Relaxed surfaces of ZrS2 (P-3m1)

Miller indices refer to the conventional cell with roughly a = 3.7 Å, c = 5.9 Å. A slab's termination, or an adsorbate's site, needn't be the most stable one. Unless it was free, the lattice is the bulk crystal's, which may come from another functional.

A (10-10) slab (10 S and 5 Zr atoms), relaxed in r2SCAN+rVV10:
15
Lattice="3.6744 0 0 0 5.8622 0 0 0 29.85" pbc="T T F"
S 0 4.668 7.302
Zr 1.837 5.59 8.626
S 0 1.358 9.577
S 1.837 4.356 10.748
Zr 0 0.067 11.732
S 1.837 1.466 12.808
S 0 4.437 13.85
Zr 1.837 0 14.925
S 0 1.425 16
S 1.837 4.396 17.042
Zr 0 5.795 18.118
S 1.837 1.506 19.102
S 0 4.504 20.273
Zr 1.837 0.273 21.224
S 0 1.194 22.548

A (10-11) slab (12 S and 6 Zr atoms), relaxed in r2SCAN+rVV10:
18
Lattice="3.6744 0 0 1.8372 6.6702 0 0 0 32.2242" pbc="T T F"
S 3.674 3.402 7.486
Zr 1.837 3.469 9.09
S 1.837 1.318 10.289
S 3.674 4.384 10.744
Zr 3.674 2.185 11.945
S 1.837 6.521 13.076
S 1.837 2.883 13.555
Zr 1.837 0.562 14.7
S 3.674 4.987 15.904
S 3.674 1.36 16.32
Zr 1.837 5.785 17.525
S 1.837 3.464 18.669
S 3.674 6.497 19.148
Zr 3.674 4.163 20.279
S 3.674 1.964 21.48
S 1.837 5.029 21.935
Zr 1.837 2.879 23.134
S 3.674 2.945 24.738

A (03-32) slab (24 S and 12 Zr atoms), relaxed in r2SCAN+rVV10:
36
Lattice="3.6744 0 0 0 18.7027 0 0 0 26.9846" pbc="T T F"
S 0 5.083 7.222
Zr 1.837 6.39 8.172
S 1.837 11.685 8.196
S 0 8.25 8.505
Zr 0 12.989 9.149
S 0 18.272 9.179
S 1.837 14.849 9.491
Zr 1.837 0.875 10.125
S 0 2.732 10.478
S 1.837 5.95 10.579
Zr 0 7.779 10.961
S 1.837 9.426 11.542
S 0 12.545 11.556
Zr 1.837 14.372 11.946
S 1.837 0.425 12.535
S 0 16.015 12.531
Zr 0 2.246 12.935
S 1.837 3.894 13.517
S 0 7.032 13.467
Zr 1.837 8.68 14.05
S 0 10.501 14.45
S 1.837 13.614 14.453
Zr 0 15.257 15.039
S 0 1.5 15.442
S 1.837 17.084 15.428
Zr 1.837 3.148 16.024
S 0 4.977 16.406
S 1.837 8.194 16.506
Zr 0 10.052 16.86
S 0 14.78 17.493
S 1.837 11.357 17.806
Zr 1.837 16.64 17.836
S 1.837 2.676 18.48
Zr 0 4.537 18.812
S 0 17.944 18.788
S 1.837 5.844 19.762

A (20-21) slab (20 S and 10 Zr atoms), relaxed in r2SCAN+rVV10:
30
Lattice="3.6744 0 0 1.8372 12.1486 0 0 0 31.6227" pbc="T T F"
S 3.674 4.186 7.349
Zr 1.837 4.64 8.888
S 3.674 9.681 8.931
S 3.674 5.917 10.281
Zr 1.837 10.209 10.455
S 1.837 2.828 10.557
S 3.674 11.53 11.8
Zr 3.674 4.053 11.96
S 1.837 8.46 12.175
S 1.837 5.114 13.369
Zr 3.674 9.715 13.539
S 3.674 2.054 13.604
S 1.837 10.792 14.937
Zr 1.837 3.141 15.018
S 3.674 7.729 15.194
S 3.674 4.243 16.429
Zr 1.837 8.83 16.605
S 1.837 1.179 16.686
S 3.674 9.918 18.019
Zr 3.674 2.257 18.083
S 1.837 6.857 18.254
S 1.837 3.512 19.448
Zr 3.674 7.918 19.663
S 3.674 0.441 19.822
S 1.837 9.143 21.066
Zr 1.837 1.762 21.167
S 3.674 6.055 21.342
S 3.674 2.291 22.692
Zr 1.837 7.332 22.734
S 3.674 7.785 24.274

A (10-12) slab (16 S and 8 Zr atoms), relaxed in r2SCAN+rVV10:
24
Lattice="3.6744 0 0 0 8.6527 0 0 0 33.6506" pbc="T T F"
S 0 1.967 7.665
Zr 1.837 1.484 9.196
S 1.837 7.712 9.632
S 0 1.81 11.059
Zr 0 7.996 11.473
S 0 5.415 11.783
S 1.837 8.127 13.227
Zr 1.837 5.565 13.559
S 1.837 3.047 13.968
S 0 5.791 15.342
Zr 0 3.265 15.748
S 0 0.723 16.127
S 1.837 3.461 17.524
Zr 1.837 0.919 17.903
S 1.837 7.045 18.308
S 0 1.137 19.683
Zr 0 7.271 20.091
S 0 4.709 20.423
S 1.837 7.421 21.868
Zr 1.837 4.841 22.178
S 1.837 2.373 22.592
S 0 5.124 24.019
Zr 0 2.699 24.455
S 1.837 2.217 25.986

A (03-31) slab (22 S and 11 Zr atoms), relaxed in r2SCAN+rVV10:
33
Lattice="3.6744 0 0 -1.8372 17.8722 0 0 0 27.0115" pbc="T T F"
S 0 4.966 7.265
S 1.837 17.06 8.277
Zr 1.837 6.097 8.417
S 0 7.876 9.057
S 1.837 11.331 9.315
Zr 1.837 0.324 9.422
S 0 2.098 10.072
Zr 0 12.457 10.473
S 1.837 5.262 10.718
S 1.837 14.203 11.164
Zr 0 7 11.398
S 0 17.357 11.723
S 1.837 8.53 12.244
Zr 0 1.215 12.417
S 0 11.565 12.773
S 1.837 2.746 13.261
Zr 1.837 13.237 13.506
S 0 5.855 13.75
S 0 14.909 14.238
Zr 1.837 7.386 14.595
S 0 0.071 14.768
S 0 9.117 15.289
Zr 1.837 1.602 15.613
S 1.837 12.27 15.848
S 0 3.34 16.294
Zr 0 14.017 16.538
S 1.837 6.503 16.94
Zr 0 8.277 17.589
S 1.837 15.142 17.697
S 1.837 0.725 17.954
Zr 0 2.504 18.595
S 1.837 9.414 18.734
S 1.837 3.636 19.747

A (02-21) slab (20 S and 10 Zr atoms), relaxed in r2SCAN+rVV10:
30
Lattice="3.6744 0 0 -1.8372 12.1486 0 0 0 30.1113" pbc="T T F"
S 0 5.029 7.236
Zr 1.837 6.259 8.285
S 0 8.081 8.77
S 1.837 11.532 8.762
Zr 1.837 0.613 9.806
S 0 2.433 10.307
S 1.837 5.622 10.652
Zr 0 7.401 11.185
S 1.837 9.031 11.858
S 0 12.118 12.175
Zr 0 1.743 12.723
S 1.837 3.369 13.403
S 0 6.51 13.618
Zr 1.837 8.165 14.284
S 0 9.816 14.962
S 0 0.842 15.15
Zr 1.837 2.493 15.827
S 0 4.149 16.493
S 1.837 7.29 16.708
Zr 0 8.915 17.388
S 1.837 10.69 17.936
S 1.837 1.628 18.253
Zr 0 3.258 18.927
S 1.837 5.037 19.46
S 0 8.226 19.804
Zr 1.837 10.046 20.306
S 0 2.577 21.341
S 0 11.275 21.35
Zr 1.837 4.4 21.826
S 0 5.63 22.875

A (10-13) slab (20 S and 10 Zr atoms), relaxed in r2SCAN+rVV10:
30
Lattice="3.6744 0 0 1.8372 11.2027 0 0 0 33.5552" pbc="T T F"
S 3.674 1.029 7.8
S 3.674 8.991 9.147
Zr 1.837 0.249 9.202
S 1.837 6.31 10.814
Zr 1.837 8.9 11.005
S 3.674 0.199 11.092
S 3.674 3.562 12.483
Zr 3.674 6.12 12.583
S 3.674 8.691 12.756
S 1.837 0.862 14.165
Zr 1.837 3.424 14.279
S 1.837 5.982 14.377
S 1.837 9.353 15.824
Zr 3.674 0.711 15.944
S 3.674 3.279 16.058
S 3.674 6.635 17.498
Zr 3.674 9.203 17.611
S 1.837 0.562 17.731
S 1.837 3.932 19.178
Zr 1.837 6.49 19.276
S 1.837 9.053 19.39
S 3.674 1.223 20.8
Zr 3.674 3.795 20.972
S 3.674 6.353 21.072
S 3.674 9.716 22.463
Zr 1.837 1.015 22.55
S 1.837 3.605 22.741
S 3.674 0.924 24.408
Zr 1.837 9.666 24.353
S 3.674 8.885 25.755

A (01-11) slab (12 S and 6 Zr atoms), relaxed in r2SCAN+rVV10:
18
Lattice="3.6744 0 0 -1.8372 6.6702 0 0 0 29.4714" pbc="T T F"
S 0 5.044 7.183
Zr 1.837 6.478 7.927
S 1.837 1.695 7.981
S 1.837 6.408 10.379
Zr 1.837 1.596 10.485
S 0 3.326 10.78
S 1.837 1.268 13.065
Zr 0 3.018 13.352
S 1.837 4.808 13.583
S 0 2.782 15.889
Zr 1.837 4.573 16.119
S 0 6.322 16.406
S 1.837 4.264 18.692
Zr 0 5.994 18.986
S 0 1.183 19.092
Zr 0 1.112 21.544
S 0 5.896 21.49
S 1.837 2.547 22.289

A (02-23) slab (40 S and 20 Zr atoms), relaxed in r2SCAN+rVV10:
60
Lattice="3.6744 0 0 0 30.2388 0 0 0 27.5146" pbc="T T F"
S 1.837 28.522 7.369
S 1.837 1.695 7.496
Zr 0 30.072 7.821
S 1.837 6.852 8.6
S 0 21.991 8.552
S 1.837 10.262 8.736
S 0 25.402 8.741
Zr 1.837 23.537 9.026
Zr 0 8.403 9.057
S 1.837 15.439 9.784
S 0 3.855 9.948
Zr 1.837 2.103 9.975
S 1.837 18.851 9.971
S 0 0.251 10.233
Zr 0 16.983 10.261
Zr 1.837 10.664 11.219
S 0 12.422 11.177
Zr 0 25.753 11.225
S 1.837 27.514 11.193
S 1.837 23.908 11.449
S 0 8.814 11.471
S 1.837 5.815 12.44
Zr 1.837 19.209 12.447
Zr 0 4.014 12.534
S 0 20.955 12.453
S 1.837 2.241 12.566
S 0 17.356 12.68
Zr 0 12.599 13.749
S 1.837 14.381 13.702
S 0 29.471 13.714
S 1.837 10.814 13.8
S 0 25.904 13.812
Zr 1.837 27.686 13.766
S 1.837 22.929 14.834
S 0 7.805 14.948
Zr 1.837 6.032 14.98
S 0 4.231 15.075
S 1.837 19.33 15.062
Zr 0 21.076 15.068
S 1.837 1.232 16.044
S 0 16.377 16.066
S 0 12.771 16.322
Zr 1.837 14.532 16.29
S 1.837 27.863 16.337
Zr 0 29.621 16.296
S 1.837 9.795 17.281
Zr 1.837 23.302 17.253
Zr 0 7.943 17.54
S 0 21.434 17.543
S 1.837 6.192 17.567
S 0 24.846 17.73
Zr 1.837 1.643 18.457
Zr 0 16.748 18.489
S 1.837 14.883 18.773
S 0 30.023 18.779
S 0 3.194 18.914
S 1.837 18.294 18.962
Zr 1.837 10.213 19.693
S 0 8.352 20.019
S 0 11.763 20.146

A (02-23) slab (20 S and 10 Zr atoms), relaxed in r2SCAN+rVV10:
30
Lattice="3.6744 0 0 -1.8372 15.1194 0 0 0 26.2808" pbc="T T F"
S 0 13.415 7.371
S 1.837 1.707 7.504
Zr 1.837 14.965 7.826
S 1.837 6.87 8.546
S 1.837 10.28 8.737
Zr 0 8.417 9.021
S 0 3.866 9.947
Zr 1.837 2.109 9.986
S 0 0.259 10.239
Zr 1.837 10.63 11.221
S 0 12.391 11.187
S 0 8.784 11.444
Zr 0 4.038 12.519
S 1.837 5.821 12.473
S 1.837 2.254 12.57
S 1.837 14.347 13.711
S 1.837 10.78 13.808
Zr 0 12.563 13.762
S 0 7.817 14.836
S 0 4.21 15.093
Zr 1.837 5.971 15.059
S 1.837 1.223 16.041
S 0 12.735 16.334
Zr 1.837 14.492 16.295
Zr 0 8.184 17.259
S 1.837 6.321 17.544
S 1.837 9.731 17.735
Zr 1.837 1.636 18.455
S 1.837 14.894 18.776
S 0 3.186 18.91
